Relaxed structures: P42/mnm IrO2(100) on P2/c YTaO4(001)

6 cells of IrO2(100) on 3 of YTaO4(001), with [01-1] along [010]; the film is strained by −0.8% and −1.0% in the plane and +1.2% along its normal. The learned potential PET-MAD placed the film on the substrate, for up to three pairs of terminations. DFT then relaxed up to 6 Å on each side of the interface, with the rest of the substrate held and the rest of the film rigid, and the same atoms of each slab alone.

The interface (36 Ir, 156 O, 21 Ta and 21 Y atoms), relaxed in r2SCAN+rVV10:
234
Lattice="0 5.4317 0 -15.3247 0 0 0 0 46.08" pbc="T T F"
O -15.123 2.719 7.119
O -10.015 2.719 7.119
O -4.907 2.719 7.119
O -12.018 0.319 7.29
O -6.91 0.319 7.29
O -1.802 0.319 7.29
Ta -10.916 1.507 8.166
Ta -5.808 1.507 8.166
Ta -0.699 1.507 8.166
Y -13.495 4.14 8.208
Y -8.387 4.14 8.208
Y -3.278 4.14 8.208
O -14.704 0.375 8.917
O -9.596 0.375 8.917
O -4.487 0.375 8.917
O -12.231 2.471 9.258
O -7.123 2.471 9.258
O -2.015 2.471 9.258
O -14.879 2.992 9.729
O -9.77 2.992 9.729
O -4.662 2.992 9.729
O -12.284 5.033 9.983
O -7.175 5.033 9.983
O -2.067 5.033 9.983
Y -13.68 1.291 10.809
Y -8.571 1.291 10.809
Y -3.463 1.291 10.809
Ta -11.111 3.819 10.82
Ta -6.002 3.819 10.82
Ta -0.894 3.819 10.82
O -15.076 5.043 11.627
O -9.968 5.043 11.627
O -4.86 5.043 11.627
O -12.457 3.033 12.034
O -7.348 3.033 12.034
O -2.24 3.033 12.034
O -15.19 2.419 12.245
O -10.082 2.419 12.245
O -4.973 2.419 12.245
O -12.599 0.444 12.661
O -7.491 0.444 12.661
O -2.383 0.444 12.661
Ta -11.417 1.658 13.454
Ta -6.309 1.658 13.454
Ta -1.201 1.658 13.454
Y -13.971 4.16 13.454
Y -8.863 4.16 13.454
Y -3.755 4.16 13.454
O -10.236 0.444 14.246
O -5.127 0.444 14.246
O -0.019 0.444 14.246
O -12.748 2.378 14.729
O -7.64 2.378 14.729
O -2.532 2.378 14.729
O -10.387 3.053 14.808
O -5.279 3.053 14.808
O -0.17 3.053 14.808
O -12.9 4.988 15.29
O -7.791 4.988 15.29
O -2.683 4.988 15.29
Y -14.272 1.271 16.083
Y -9.164 1.271 16.083
Y -4.056 1.271 16.083
Ta -11.718 3.774 16.083
Ta -6.61 3.774 16.083
Ta -1.502 3.774 16.083
O -10.536 4.988 16.876
O -5.428 4.988 16.876
O -0.32 4.988 16.876
O -10.687 2.378 17.437
O -5.579 2.378 17.437
O -0.471 2.378 17.437
O -13.049 3.053 17.358
O -7.941 3.053 17.358
O -2.833 3.053 17.358
O -13.2 0.444 17.919
O -8.092 0.444 17.919
O -2.984 0.444 17.919
Ta -12.019 1.658 18.712
Ta -6.91 1.658 18.712
Ta -1.802 1.658 18.712
Y -14.573 4.16 18.712
Y -9.465 4.16 18.712
Y -4.356 4.16 18.712
O -10.837 0.444 19.505
O -5.729 0.444 19.505
O -0.621 0.444 19.505
O -8.23 2.401 19.948
O -3.133 2.427 19.933
O -13.351 2.313 19.998
O -0.77 3.108 19.996
O -5.866 3.09 20.098
O -11.012 3.052 20.242
O -13.414 4.884 20.478
O -8.391 4.989 20.509
O -3.25 5.043 20.538
Y -4.59 1.344 21.267
Ta -7.216 3.808 21.303
Ta -2 3.841 21.285
Y -14.778 1.103 21.404
Y -9.832 1.227 21.353
Ta -12.437 3.707 21.546
O -6.168 5.199 22.156
O -0.88 4.948 22.291
O -8.457 2.836 22.449
O -11.072 4.855 22.43
O -1.184 2.338 22.52
O -13.738 2.706 22.544
O -3.484 3.162 22.461
O -6.054 2.52 22.752
O -11.266 2.074 22.923
O -13.49 5.23 22.946
O -8.594 0.245 23.1
O -3.582 0.632 23.166
Ta -7.307 1.419 23.774
Y -4.921 4.372 23.826
Ta -2.594 2.057 23.925
Y -15.053 3.8 23.988
Ta -12.103 0.625 24.062
Y -9.629 3.855 24.055
O -6.147 0.475 24.915
O -3.2 3.651 24.91
O -0.933 2.147 24.962
O -8.358 2.302 25.044
O -11.369 4.567 25.041
O -13.498 0.802 25.275
O -10.968 1.706 25.525
O -5.858 3.289 25.6
O -3.349 1.314 25.711
O -13.601 3.44 25.696
O -8.534 5.047 25.742
O -0.73 5.089 25.701
Ir -11.822 3.229 26.546
Ir -1.549 1.224 26.613
Ir -9.25 1.298 26.562
Ir -4.114 3 26.589
Ir -6.717 4.857 26.565
Ir -14.315 5.014 26.617
O -7.497 1.038 27.443
O -10.012 2.961 27.373
O -4.896 4.673 27.381
O -15.115 1.139 27.473
O -2.348 2.825 27.458
O -12.575 4.769 27.489
O -2.35 0.144 28.008
O -10.03 0.215 27.975
O -12.531 2.04 27.955
O -4.939 1.967 28.001
O -15.115 3.832 27.977
O -7.456 3.778 27.987
Ir -4.149 0.339 28.816
Ir -11.779 0.423 28.848
Ir -14.325 2.229 28.835
Ir -6.71 2.159 28.831
Ir -9.247 4.013 28.814
Ir -1.58 3.974 28.834
O -13.554 0.624 29.713
O -5.921 0.551 29.682
O -8.484 2.396 29.684
O -0.775 2.393 29.707
O -11.009 4.232 29.702
O -3.362 4.172 29.684
O -11.005 1.511 30.248
O -3.366 1.463 30.237
O -13.552 3.324 30.238
O -5.922 3.276 30.243
O -8.468 5.103 30.245
O -0.8 5.104 30.236
Ir -9.239 1.29 31.105
Ir -1.579 1.28 31.099
Ir -11.787 3.11 31.105
Ir -4.138 3.084 31.099
Ir -14.345 4.917 31.101
Ir -6.69 4.898 31.102
O -15.127 1.084 31.962
O -7.465 1.084 31.962
O -10.019 2.895 31.962
O -2.357 2.895 31.962
O -12.573 4.705 31.962
O -4.911 4.705 31.962
O -10.019 0.181 32.507
O -2.357 0.181 32.507
O -12.573 1.992 32.507
O -4.911 1.992 32.507
O -15.128 3.802 32.507
O -7.465 3.802 32.507
Ir -11.797 0.384 33.366
Ir -4.135 0.384 33.366
Ir -14.351 2.195 33.366
Ir -6.689 2.195 33.366
Ir -9.243 4.005 33.366
Ir -1.58 4.005 33.366
O -13.575 0.581 34.233
O -5.913 0.581 34.233
O -8.467 2.391 34.233
O -0.805 2.391 34.233
O -11.021 4.202 34.233
O -3.359 4.202 34.233
O -11.023 1.485 34.782
O -3.361 1.485 34.782
O -13.577 3.296 34.782
O -5.915 3.296 34.782
O -8.469 5.106 34.782
O -0.807 5.106 34.782
Ir -9.239 1.298 35.648
Ir -1.577 1.298 35.648
Ir -11.793 3.108 35.648
Ir -4.131 3.108 35.648
Ir -14.347 4.919 35.648
Ir -6.685 4.919 35.648
O -15.104 1.129 36.485
O -7.441 1.129 36.485
O -9.995 2.939 36.485
O -2.333 2.939 36.485
O -12.55 4.75 36.485
O -4.887 4.75 36.485
O -10.008 0.211 37.063
O -2.346 0.211 37.063
O -12.563 2.021 37.063
O -4.9 2.021 37.063
O -15.117 3.832 37.063
O -7.454 3.832 37.063
Ir -11.82 0.361 37.922
Ir -4.158 0.361 37.922
Ir -14.375 2.172 37.922
Ir -6.712 2.172 37.922
Ir -9.266 3.983 37.922
Ir -1.604 3.983 37.922
O -13.404 0.833 38.937
O -5.742 0.833 38.937
O -8.296 2.643 38.937
O -0.634 2.643 38.937
O -10.85 4.454 38.937
O -3.188 4.454 38.937

The strained slab of P42/mnm IrO2(100) alone (36 Ir and 72 O atoms), relaxed in r2SCAN+rVV10:
108
Lattice="0 5.4317 0 -15.3247 0 0 0 0 26.88" pbc="T T F"
O -10.906 1.612 6.857
O -3.244 1.613 6.858
O -13.46 3.423 6.857
O -5.799 3.423 6.857
O -8.352 5.234 6.857
O -0.69 5.234 6.858
Ir -9.218 1.289 7.766
Ir -1.556 1.289 7.766
Ir -11.771 3.099 7.766
Ir -4.11 3.1 7.766
Ir -14.325 4.91 7.766
Ir -6.664 4.91 7.766
O -15.051 1.163 8.574
O -7.389 1.162 8.575
O -9.942 2.973 8.574
O -2.281 2.973 8.575
O -12.496 4.783 8.574
O -4.835 4.784 8.575
O -9.933 0.271 9.242
O -2.271 0.271 9.242
O -12.487 2.082 9.242
O -4.825 2.082 9.242
O -15.041 3.892 9.242
O -7.379 3.892 9.242
Ir -11.755 0.408 10.026
Ir -4.093 0.407 10.027
Ir -14.309 2.218 10.026
Ir -6.647 2.218 10.027
Ir -9.201 4.029 10.027
Ir -1.538 4.029 10.026
O -13.542 0.593 10.882
O -5.88 0.593 10.882
O -8.434 2.403 10.882
O -0.772 2.403 10.882
O -10.988 4.214 10.882
O -3.326 4.214 10.882
O -10.983 1.503 11.462
O -3.321 1.503 11.462
O -13.537 3.313 11.462
O -5.875 3.314 11.462
O -8.429 5.124 11.462
O -0.767 5.124 11.462
Ir -9.201 1.31 12.31
Ir -1.539 1.31 12.31
Ir -11.756 3.12 12.31
Ir -4.093 3.12 12.31
Ir -14.31 4.931 12.31
Ir -6.647 4.931 12.31
O -15.087 1.111 13.169
O -7.425 1.111 13.169
O -9.979 2.921 13.169
O -2.316 2.921 13.169
O -12.533 4.732 13.169
O -4.87 4.732 13.169
O -9.979 0.208 13.713
O -2.317 0.208 13.713
O -12.533 2.018 13.713
O -4.871 2.018 13.713
O -15.087 3.829 13.713
O -7.425 3.829 13.713
Ir -11.756 0.411 14.573
Ir -4.094 0.411 14.573
Ir -14.31 2.221 14.573
Ir -6.648 2.221 14.573
Ir -9.202 4.032 14.573
Ir -1.54 4.032 14.573
O -13.535 0.607 15.44
O -5.873 0.607 15.44
O -8.427 2.418 15.44
O -0.764 2.418 15.44
O -10.981 4.229 15.44
O -3.319 4.229 15.44
O -10.983 1.512 15.989
O -3.32 1.512 15.989
O -13.537 3.323 15.989
O -5.875 3.323 15.989
O -8.429 5.133 15.989
O -0.766 5.133 15.989
Ir -9.198 1.325 16.855
Ir -1.536 1.325 16.855
Ir -11.752 3.135 16.855
Ir -4.09 3.135 16.855
Ir -14.307 4.946 16.855
Ir -6.644 4.946 16.855
O -15.063 1.155 17.692
O -7.401 1.155 17.692
O -9.955 2.966 17.692
O -2.293 2.966 17.692
O -12.509 4.777 17.692
O -4.847 4.777 17.692
O -9.968 0.237 18.27
O -2.306 0.237 18.27
O -12.522 2.048 18.27
O -4.86 2.048 18.27
O -15.076 3.858 18.27
O -7.414 3.858 18.27
Ir -11.78 0.388 19.129
Ir -4.118 0.388 19.129
Ir -14.334 2.199 19.129
Ir -6.672 2.199 19.129
Ir -9.226 4.009 19.129
Ir -1.564 4.009 19.129
O -13.364 0.86 20.143
O -5.702 0.86 20.143
O -8.256 2.67 20.143
O -0.593 2.67 20.143
O -10.81 4.481 20.143
O -3.147 4.481 20.143
